Relaxed structures from a DFT study of gaseous α-terpinene; name: 1-isopropyl-4-methyl-1,3-cyclohexadiene

They can include metastable forms and fragments. An ion may have rearranged or come apart. Learned potentials proposed many of the starting structures.

The neutral form of the molecule with SMILES CC1=CC=C(C(C)C)CC1 (10 C and 16 H atoms, singlet), relaxed in ωB97X-D3(BJ):
26
pbc="F F F"
C 3.773 -0.615 0.12
C 2.311 -0.29 0.009
C 1.745 0.8 0.556
C 0.319 1.108 0.358
C -0.542 0.18 -0.097
C -2.03 0.4 -0.289
C -2.833 -0.505 0.66
C -2.468 1.857 -0.142
C -0.006 -1.215 -0.357
C 1.444 -1.197 -0.839
H 4.318 0.149 0.693
H 3.926 -1.592 0.609
H 4.231 -0.688 -0.883
H 2.353 1.503 1.136
H -0.023 2.116 0.607
H -2.263 0.081 -1.323
H -3.915 -0.39 0.487
H -2.623 -0.238 1.71
H -2.583 -1.568 0.526
H -1.913 2.517 -0.826
H -3.542 1.958 -0.366
H -2.309 2.219 0.887
H -0.07 -1.793 0.585
H -0.643 -1.743 -1.087
H 1.489 -0.834 -1.885
H 1.853 -2.22 -0.85

The cation of the molecule with SMILES CC1=CC=C(C(C)C)CC1 (10 C and 16 H atoms, charge +1, doublet), relaxed in ωB97X-D3(BJ):
26
pbc="F F F"
C 3.715 0.678 -0.333
C 2.242 0.485 -0.307
C 1.427 0.874 -1.369
C 0.03 0.696 -1.334
C -0.597 -0.04 -0.326
C -2.086 -0.197 -0.3
C -2.658 0.771 0.762
C -2.527 -1.644 -0.036
C 0.241 -0.71 0.709
C 1.614 -0.073 0.927
H 4.051 1.273 -1.192
H 4.057 1.147 0.605
H 4.203 -0.314 -0.374
H 1.88 1.359 -2.239
H -0.579 1.118 -2.139
H -2.471 0.119 -1.283
H -2.374 1.815 0.56
H -3.756 0.708 0.747
H -2.32 0.502 1.775
H -2.243 -1.984 0.972
H -2.102 -2.341 -0.775
H -3.623 -1.707 -0.106
H -0.31 -0.798 1.657
H 0.362 -1.753 0.352
H 1.521 0.788 1.62
H 2.302 -0.771 1.427

The neutral form of the molecule with SMILES C[CH]C1=CC=C(C)CC1 (9 C and 13 H atoms, doublet), relaxed in ωB97X-D3(BJ):
22
pbc="F F F"
C 3.415 0.572 0.634
C 2.356 -0.453 0.355
C 1.055 -0.221 0.008
C 0.482 1.08 -0.171
C -0.909 1.251 -0.392
C -1.812 0.227 -0.246
C -3.291 0.411 -0.41
C -1.305 -1.124 0.194
C 0.123 -1.383 -0.292
H 3.874 0.4 1.623
H 3.028 1.6 0.622
H 4.231 0.508 -0.106
H 2.674 -1.501 0.435
H 1.123 1.964 -0.149
H -1.278 2.253 -0.638
H -3.551 1.451 -0.655
H -3.685 -0.241 -1.211
H -3.827 0.129 0.514
H -1.341 -1.167 1.301
H -1.978 -1.921 -0.165
H 0.097 -1.52 -1.389
H 0.518 -2.315 0.139

The cation of the molecule with SMILES C[CH]C1=CC=C(C)CC1 (9 C and 13 H atoms, charge +1, singlet), relaxed in ωB97X-D3(BJ):
22
pbc="F F F"
C 3.459 0.004 -0.199
C 2.288 0.699 0.383
C 0.965 0.446 0.137
C 0.015 1.272 0.798
C -1.371 1.092 0.691
C -1.868 -0.068 0.122
C -3.325 -0.35 0.074
C -0.933 -1.12 -0.386
C 0.425 -0.579 -0.835
H 4.083 -0.407 0.613
H 4.095 0.745 -0.714
H 3.199 -0.796 -0.901
H 2.515 1.51 1.088
H 0.388 2.091 1.424
H -2.05 1.816 1.146
H -3.645 -0.328 -0.984
H -3.53 -1.372 0.432
H -3.921 0.377 0.641
H -0.818 -1.835 0.454
H -1.416 -1.694 -1.191
H 0.316 -0.092 -1.82
H 1.128 -1.412 -0.97

The anion of the molecule with SMILES C[CH]C1=CC=C(C)CC1 (9 C and 13 H atoms, charge -1, singlet), relaxed in ωB97X-D3(BJ):
22
pbc="F F F"
C 3.402 0.568 0.623
C 2.378 -0.515 0.413
C 1.074 -0.235 0.077
C 0.515 1.063 -0.132
C -0.879 1.214 -0.417
C -1.814 0.218 -0.315
C -3.291 0.421 -0.509
C -1.325 -1.104 0.228
C 0.118 -1.389 -0.209
H 4.374 0.156 0.946
H 3.08 1.3 1.394
H 3.59 1.168 -0.294
H 2.69 -1.561 0.528
H 1.161 1.946 -0.138
H -1.228 2.216 -0.712
H -3.507 1.446 -0.856
H -3.732 -0.276 -1.253
H -3.868 0.266 0.43
H -1.367 -1.097 1.343
H -1.981 -1.936 -0.096
H 0.112 -1.549 -1.305
H 0.496 -2.318 0.252

The neutral form of the molecule with SMILES C[C](C)C1=CC=C(C)CC1 (10 C and 15 H atoms, doublet), relaxed in ωB97X-D3(BJ):
25
pbc="F F F"
C -2.81 1.343 -0.475
C -1.997 0.075 -0.372
C -2.783 -1.175 -0.676
C -0.67 0.07 -0.004
C 0.019 1.251 0.42
C 1.406 1.246 0.734
C 2.223 0.185 0.442
C 3.697 0.178 0.718
C 1.622 -0.993 -0.28
C 0.149 -1.21 0.079
H -3.539 1.26 -1.298
H -3.393 1.517 0.448
H -2.198 2.235 -0.662
H -2.279 -2.1 -0.37
H -3.758 -1.14 -0.16
H -3.006 -1.247 -1.757
H -0.535 2.181 0.557
H 1.839 2.144 1.188
H 4.271 0.03 -0.214
H 3.971 -0.656 1.39
H 4.03 1.118 1.183
H 2.197 -1.91 -0.068
H 1.717 -0.817 -1.37
H 0.092 -1.59 1.116
H -0.267 -1.993 -0.569

The cation of the molecule with SMILES C[C](C)C1=CC=C(C)CC1 (10 C and 15 H atoms, charge +1, singlet), relaxed in ωB97X-D3(BJ):
25
pbc="F F F"
C -2.848 -0.393 0.983
C -2.023 0.176 -0.128
C -2.794 0.912 -1.174
C -0.644 0.012 -0.119
C 0.136 0.421 -1.219
C 1.536 0.26 -1.282
C 2.246 -0.067 -0.148
C 3.73 -0.155 -0.143
C 1.523 -0.254 1.151
C 0.08 -0.733 0.987
H -2.703 0.219 1.892
H -3.918 -0.385 0.741
H -2.538 -1.418 1.235
H -3.493 0.209 -1.658
H -3.424 1.666 -0.674
H -2.197 1.413 -1.943
H -0.353 0.868 -2.088
H 2.06 0.485 -2.214
H 4.179 0.155 -1.095
H 4.02 -1.2 0.069
H 4.143 0.45 0.682
H 2.09 -0.934 1.804
H 1.554 0.733 1.653
H -0.441 -0.629 1.947
H 0.078 -1.811 0.741

The anion of the molecule with SMILES C[C](C)C1=CC=C(C)CC1 (10 C and 15 H atoms, charge -1, singlet), relaxed in ωB97X-D3(BJ):
25
pbc="F F F"
C -2.79 1.343 -0.503
C -2.007 0.054 -0.445
C -2.807 -1.196 -0.721
C -0.686 0.087 -0.049
C 0.009 1.272 0.372
C 1.391 1.226 0.727
C 2.226 0.161 0.51
C 3.706 0.176 0.77
C 1.627 -0.996 -0.249
C 0.141 -1.191 0.083
H -3.741 1.214 -1.053
H -3.052 1.742 0.503
H -2.216 2.144 -1.006
H -2.186 -2.101 -0.79
H -3.568 -1.401 0.066
H -3.375 -1.12 -1.672
H -0.544 2.199 0.546
H 1.819 2.131 1.188
H 4.306 0.122 -0.168
H 4.048 -0.676 1.395
H 4.006 1.102 1.291
H 2.172 -1.938 -0.041
H 1.723 -0.824 -1.348
H 0.068 -1.529 1.136
H -0.268 -2.001 -0.539

The neutral form of the molecule with SMILES CC1=CC=[C]CC1 (7 C and 9 H atoms, doublet), relaxed in ωB97X-D3(BJ):
16
pbc="F F F"
C 2.117 0.243 0.144
C 0.623 0.247 -0.022
C -0.106 1.374 -0.112
C -1.575 1.322 -0.317
C -2.172 0.153 -0.127
C -1.517 -1.109 0.308
C -0.058 -1.101 -0.191
H 2.599 -0.3 -0.687
H 2.411 -0.273 1.074
H 2.526 1.264 0.172
H 0.378 2.354 -0.049
H -2.116 2.233 -0.594
H -1.549 -1.16 1.413
H -2.042 -2.003 -0.067
H -0.037 -1.354 -1.268
H 0.515 -1.89 0.323

The cation of the molecule with SMILES CC1=CC=[C]CC1 (7 C and 9 H atoms, charge +1, singlet), relaxed in ωB97X-D3(BJ):
16
pbc="F F F"
C 2.053 -0.41 0.519
C 0.707 0.078 0.075
C 0.453 1.354 -0.279
C -0.953 1.702 -0.617
C -1.708 0.645 -0.57
C -1.971 -0.58 0.052
C -0.369 -0.974 -0.086
H 2.405 -1.226 -0.132
H 1.993 -0.812 1.544
H 2.796 0.398 0.502
H 1.204 2.147 -0.311
H -1.286 2.719 -0.851
H -2.284 -0.501 1.105
H -2.512 -1.35 -0.511
H -0.261 -1.409 -1.093
H -0.268 -1.781 0.655

The anion of the molecule with SMILES CC1=CC=[C]CC1 (7 C and 9 H atoms, charge -1, singlet), relaxed in ωB97X-D3(BJ):
16
pbc="F F F"
C 2.077 0.151 0.536
C 0.628 0.208 0.13
C -0.143 1.314 0.208
C -1.546 1.334 -0.247
C -2.299 0.211 -0.469
C -1.504 -1.071 -0.201
C 0 -1.008 -0.512
H 2.727 -0.103 -0.326
H 2.262 -0.625 1.304
H 2.42 1.118 0.943
H 0.295 2.237 0.625
H -1.996 2.337 -0.344
H -1.627 -1.291 0.885
H -1.947 -1.938 -0.725
H 0.137 -0.94 -1.615
H 0.516 -1.936 -0.192
